Relaxed point defects in Si11Ge12 (Pm-3n)

Each is one defect in a periodic cell, named by the atoms that it adds and removes. Nearby atoms may have rearranged, and its site needn't be the most stable one. Unless it was free, the lattice is the bulk crystal's, which may come from another functional.

One interstitial Si atom (Ge48Si45, charge -1, atomic moments summing to 0.4 μB), loosely relaxed in r2SCAN+rVV10:
93
Lattice="10.3555 10.3555 0 10.3555 0 -10.3555 0 10.3555 -10.3555" pbc="T T T"
Si 12.288 12.249 -18.788
Si 18.812 18.762 -18.78
Ge 15.561 14.26 -18.691
Ge 15.548 16.725 -18.691
Ge 9.147 10.328 -17.521
Ge 11.614 10.325 -17.511
Si 13.635 13.587 -17.424
Si 17.467 17.418 -17.426
Ge 12.352 15.5 -16.745
Ge 18.747 15.509 -16.738
Si 7.797 10.334 -15.525
Si 12.972 10.322 -15.519
Ge 14.329 12.317 -15.51
Ge 16.802 12.322 -15.503
Ge 14.315 18.688 -15.513
Ge 16.786 18.696 -15.514
Ge 12.374 15.5 -14.275
Ge 18.745 15.51 -14.262
Si 7.113 7.074 -13.596
Si 13.638 7.059 -13.597
Si 7.133 13.588 -13.601
Si 13.642 13.586 -13.597
Si 17.479 13.596 -13.58
Si 13.637 17.42 -13.592
Ge 9.151 10.332 -13.53
Ge 11.623 10.32 -13.523
Si 10.383 5.144 -12.911
Si 10.382 15.504 -12.922
Si 8.463 8.419 -12.251
Si 12.294 8.404 -12.257
Si 8.476 12.247 -12.255
Ge 15.564 14.276 -12.329
Ge 15.554 16.741 -12.323
Si 12.31 12.231 -12.241
Si 18.826 12.279 -12.22
Si 12.29 18.76 -12.249
Ge 10.375 7.142 -11.571
Ge 10.392 13.512 -11.57
Ge 10.373 17.494 -11.569
Ge 10.407 3.162 -11.546
Si 5.203 7.737 -10.332
Si 15.546 7.715 -10.333
Ge 3.215 9.084 -10.334
Ge 7.198 9.097 -10.333
Ge 13.569 9.08 -10.336
Ge 17.534 9.073 -10.334
Ge 3.221 11.553 -10.329
Ge 7.204 11.567 -10.335
Ge 13.598 11.557 -10.334
Ge 17.55 11.562 -10.33
Si 5.214 12.914 -10.335
Si 15.606 12.95 -10.333
Ge 7.942 4.266 -9.956
Si 10.393 3.168 -9.095
Ge 10.383 7.131 -9.108
Ge 10.39 13.514 -9.1
Ge 10.373 17.495 -9.1
Si 8.487 1.938 -8.444
Si 1.936 8.406 -8.419
Si 8.473 8.412 -8.422
Si 12.297 8.401 -8.415
Si 8.475 12.247 -8.414
Si 12.303 12.23 -8.432
Ge 5.186 3.922 -8.334
Ge 5.199 6.388 -8.341
Si 10.367 5.12 -7.793
Si 10.379 15.505 -7.745
Ge 11.623 10.317 -7.15
Si 7.125 3.257 -7.105
Si 3.278 7.066 -7.074
Si 7.122 7.068 -7.081
Si 13.632 7.052 -7.07
Ge 9.152 10.329 -7.144
Si 7.127 13.588 -7.069
Si 13.626 13.58 -7.066
Ge 2.012 5.147 -6.389
Ge 8.399 5.155 -6.419
Ge 3.98 1.955 -5.162
Ge 6.45 1.97 -5.168
Ge 3.969 8.335 -5.157
Ge 6.44 8.334 -5.161
Si 12.97 10.322 -5.154
Si 7.798 10.331 -5.146
Ge 2.016 5.139 -3.918
Ge 8.401 5.153 -3.934
Si 3.298 3.225 -3.248
Si 7.117 7.059 -3.246
Ge 11.61 10.319 -3.162
Ge 9.141 10.34 -3.145
Ge 5.215 3.908 -1.977
Ge 5.197 6.372 -1.975
Si 1.97 1.873 -1.895
Si 8.456 8.409 -1.889

Ge in place of one Si atom (Ge49Si43, charge -2), loosely relaxed in r2SCAN+rVV10:
92
Lattice="10.3555 10.3555 0 10.3555 0 -10.3555 0 10.3555 -10.3555" pbc="T T T"
Si 12.304 12.3 -18.762
Si 18.769 18.788 -18.818
Ge 15.54 14.285 -18.688
Ge 15.523 16.758 -18.715
Ge 9.076 10.367 -17.588
Ge 11.518 10.365 -17.602
Si 17.437 17.457 -17.447
Si 13.68 13.552 -17.329
Ge 12.358 15.499 -16.766
Ge 18.737 15.564 -16.766
Ge 11.944 9.185 -15.535
Si 7.797 10.366 -15.532
Ge 14.309 12.007 -15.537
Ge 16.772 12.403 -15.534
Ge 14.293 18.709 -15.533
Ge 16.767 18.736 -15.532
Ge 12.356 15.497 -14.303
Ge 18.736 15.563 -14.298
Si 13.675 13.549 -13.742
Si 7.079 7.101 -13.616
Si 13.609 7.091 -13.617
Si 7.094 13.632 -13.608
Si 17.488 13.642 -13.615
Si 13.605 17.427 -13.62
Ge 9.073 10.365 -13.477
Ge 11.515 10.363 -13.466
Si 10.357 15.532 -12.956
Si 10.364 5.184 -12.943
Ge 15.536 14.283 -12.381
Ge 15.52 16.756 -12.35
Si 12.301 12.297 -12.307
Si 18.816 12.288 -12.277
Si 12.268 18.786 -12.286
Si 8.412 8.432 -12.245
Si 12.255 8.442 -12.243
Si 8.42 12.296 -12.247
Ge 10.376 3.195 -11.588
Ge 10.342 7.165 -11.58
Ge 10.37 13.54 -11.598
Ge 10.346 17.523 -11.602
Si 5.176 7.765 -10.361
Ge 3.187 9.108 -10.372
Ge 17.517 9.131 -10.377
Ge 13.542 11.585 -10.377
Ge 17.521 11.606 -10.38
Si 15.534 12.948 -10.375
Si 15.532 7.766 -10.347
Ge 7.161 9.131 -10.331
Ge 13.542 9.109 -10.339
Ge 3.187 11.585 -10.337
Ge 7.166 11.606 -10.33
Si 5.179 12.948 -10.338
Ge 10.372 3.186 -9.114
Ge 10.347 7.17 -9.107
Ge 10.377 13.551 -9.124
Ge 10.343 17.521 -9.129
Si 8.423 1.941 -8.463
Si 1.901 8.443 -8.467
Si 12.287 12.267 -8.452
Ge 5.181 3.945 -8.377
Ge 5.163 6.416 -8.371
Si 12.27 8.43 -8.425
Si 8.438 8.451 -8.422
Si 8.463 12.288 -8.434
Si 10.359 5.178 -7.756
Si 10.365 15.541 -7.767
Ge 9.133 10.371 -7.163
Ge 11.601 10.356 -7.172
Si 7.095 3.279 -7.102
Si 3.254 7.093 -7.093
Si 7.073 7.115 -7.081
Si 13.606 7.074 -7.091
Si 7.134 13.644 -7.096
Si 13.63 13.608 -7.093
Ge 1.999 5.173 -6.417
Ge 8.358 5.197 -6.412
Ge 3.963 1.983 -5.178
Ge 6.435 1.996 -5.178
Ge 3.908 8.389 -5.176
Ge 6.395 8.416 -5.176
Si 12.952 10.348 -5.178
Si 7.774 10.409 -5.177
Ge 1.998 5.173 -3.942
Ge 8.357 5.195 -3.942
Si 3.273 3.253 -3.264
Si 7.071 7.114 -3.273
Ge 9.129 10.369 -3.19
Ge 11.597 10.355 -3.184
Ge 5.18 3.944 -1.979
Ge 5.162 6.415 -1.982
Si 1.93 1.91 -1.906
Si 8.437 8.448 -1.93

One interstitial Si atom (Ge96Si89, charge +2), relaxed in r2SCAN+rVV10:
185
Lattice="10.3555 -10.3555 -10.3555 10.3555 10.3555 -10.3555 10.3555 -10.3555 10.3555" pbc="T T T"
Ge 19.472 -0.012 -17.52
Si 17.45 -3.261 -17.447
Ge 16.775 -1.987 -15.533
Si 18.119 0.011 -15.526
Ge 16.758 1.992 -15.533
Ge 18.73 -5.175 -14.302
Ge 22.696 -5.178 -14.301
Si 27.784 -7.092 -13.615
Si 13.656 -3.269 -13.616
Si 17.465 -3.257 -13.623
Si 23.959 -3.26 -13.618
Si 17.448 3.26 -13.617
Si 13.615 7.094 -13.617
Ge 19.479 0.001 -13.541
Si 20.712 -5.176 -12.941
Ge 15.56 -6.41 -12.342
Ge 25.871 -6.411 -12.342
Ge 15.565 -3.947 -12.34
Si 12.345 -1.892 -12.28
Si 18.8 -1.913 -12.271
Si 22.618 -1.914 -12.273
Si 12.273 1.919 -12.271
Ge 15.531 3.945 -12.35
Ge 20.716 -7.164 -11.59
Ge 20.709 -3.188 -11.589
Ge 17.546 -9.127 -10.357
Ge 23.888 -9.125 -10.357
Si 15.566 -7.767 -10.356
Si 25.874 -7.768 -10.355
Si 15.56 -2.589 -10.357
Ge 13.589 -1.212 -10.353
Ge 17.538 -1.225 -10.356
Ge 17.532 1.238 -10.356
Ge 13.554 1.253 -10.358
Si 15.55 2.597 -10.358
Ge 13.584 -9.134 -10.346
Ge 27.857 -9.131 -10.349
Si 10.35 -7.244 -9.072
Ge 20.716 -7.163 -9.124
Ge 20.71 -3.187 -9.123
Ge 10.36 -3.107 -9.064
Ge 10.359 3.19 -9.123
Ge 10.355 7.17 -9.12
Si 22.628 -12.269 -8.438
Si 12.305 -8.44 -8.441
Si 18.808 -8.44 -8.44
Si 22.624 -8.439 -8.441
Si 29.137 -8.45 -8.437
Ge 15.563 -6.41 -8.373
Ge 25.873 -6.411 -8.369
Ge 15.566 -3.947 -8.372
Si 12.347 -1.888 -8.425
Si 18.803 -1.911 -8.441
Si 22.621 -1.915 -8.439
Si 8.442 1.926 -8.44
Si 12.274 1.919 -8.444
Ge 15.531 3.945 -8.364
Si 20.714 -5.176 -7.771
Si 10.358 5.179 -7.768
Si 10.345 -5.215 -7.741
Ge 11.587 -10.356 -7.172
Ge 19.48 -10.359 -7.173
Ge 21.947 -10.353 -7.17
Ge 9.115 0.014 -7.162
Ge 11.586 0.01 -7.167
Ge 19.48 0.004 -7.172
Si 17.446 -13.611 -7.096
Si 23.973 -13.613 -7.095
Si 13.652 -7.095 -7.101
Si 17.47 -7.092 -7.094
Si 23.962 -7.094 -7.093
Si 27.789 -7.095 -7.1
Si 13.658 -3.266 -7.094
Si 17.469 -3.257 -7.092
Si 23.962 -3.258 -7.094
Si 7.098 3.268 -7.093
Si 13.617 3.261 -7.094
Si 17.448 3.26 -7.098
Si 13.614 7.093 -7.095
Ge 8.333 -5.179 -6.404
Ge 12.396 -5.181 -6.408
Ge 18.732 -5.175 -6.409
Ge 22.699 -5.177 -6.412
Ge 8.37 5.182 -6.413
Ge 12.347 5.176 -6.413
Ge 14.292 -12.347 -5.178
Ge 16.76 -12.341 -5.184
Ge 24.661 -12.342 -5.182
Si 12.946 -10.352 -5.178
Si 18.119 -10.355 -5.189
Si 23.297 -10.361 -5.179
Ge 14.309 -8.371 -5.177
Ge 16.777 -8.359 -5.18
Ge 24.645 -8.365 -5.18
Ge 6.408 -1.985 -5.172
Ge 14.313 -1.987 -5.172
Ge 16.781 -1.99 -5.178
Si 7.767 0.001 -5.166
Si 12.948 -0.005 -5.177
Si 18.123 0.009 -5.186
Ge 6.422 1.995 -5.178
Ge 14.295 1.99 -5.178
Ge 16.763 1.992 -5.182
Ge 18.685 -15.53 -3.953
Ge 22.748 -15.536 -3.954
Ge 8.364 -5.176 -3.929
Ge 12.342 -5.178 -3.926
Ge 18.725 -5.174 -3.942
Ge 22.701 -5.177 -3.944
Si 17.422 -13.614 -3.264
Si 13.619 -7.099 -3.265
Si 17.451 -7.087 -3.262
Si 23.97 -7.093 -3.264
Si 7.093 -3.256 -3.26
Si 13.62 -3.258 -3.261
Si 17.453 -3.261 -3.262
Si 3.298 3.262 -3.263
Si 7.113 3.262 -3.263
Si 13.606 3.26 -3.266
Ge 11.59 -10.354 -3.19
Ge 19.466 -10.339 -3.194
Ge 21.937 -10.35 -3.186
Ge 9.128 -0.003 -3.183
Ge 11.594 0.001 -3.188
Ge 19.472 -0.01 -3.19
Si 20.705 -15.54 -2.632
Si 10.352 -5.177 -2.576
Si 20.713 -5.176 -2.587
Ge 15.514 -14.301 -1.987
Ge 15.533 -6.411 -1.993
Ge 5.177 -3.944 -1.994
Ge 15.537 -3.946 -1.994
Si 18.74 -12.24 -1.928
Si 8.442 -8.438 -1.919
Si 12.275 -8.442 -1.919
Si 18.792 -8.429 -1.913
Si 1.917 -1.918 -1.913
Si 8.44 -1.915 -1.917
Si 12.274 -1.914 -1.919
Si 18.792 -1.919 -1.91
Si 1.991 1.887 -1.923
Si 8.453 1.916 -1.918
Si 12.269 1.916 -1.917
Si 18.753 1.894 -1.921
Ge 20.719 -17.6 -1.26
Ge 20.704 -13.463 -1.297
Ge 10.36 -7.174 -1.236
Ge 20.713 -7.167 -1.236
Ge 10.358 -3.18 -1.235
Ge 20.711 -3.186 -1.233
Si 15.511 -12.945 0
Ge 13.529 -11.585 -0.001
Ge 17.489 -11.574 0
Ge 13.543 -9.12 -0.001
Ge 17.522 -9.106 0.003
Si 15.528 -7.761 0
Si 5.191 -2.596 -0.001
Si 15.519 -2.597 0
Ge 3.2 -1.247 0
Ge 7.173 -1.235 -0.001
Ge 13.54 -1.233 -0.001
Ge 17.511 -1.246 0.001
Ge 19.474 -15.533 0.052
Ge 10.36 -7.172 1.232
Ge 10.357 -3.181 1.233
Si 18.746 -12.242 1.925
Si 8.443 -8.437 1.917
Si 12.276 -8.439 1.915
Si 1.918 -1.918 1.912
Si 8.439 -1.916 1.915
Si 18.789 -1.92 1.911
Ge 15.519 -14.301 1.988
Ge 15.537 -6.409 1.991
Ge 5.176 -3.944 1.991
Ge 15.536 -3.944 1.994
Si 10.35 -5.176 2.575
Ge 11.591 -10.352 3.183
Si 17.429 -13.614 3.263
Si 13.622 -7.098 3.26
Ge 8.361 -5.176 3.928
Ge 12.343 -5.18 3.922
Ge 14.295 -12.347 5.178
Si 12.946 -10.355 5.171
Ge 14.309 -8.371 5.171
Ge 11.588 -10.362 7.165
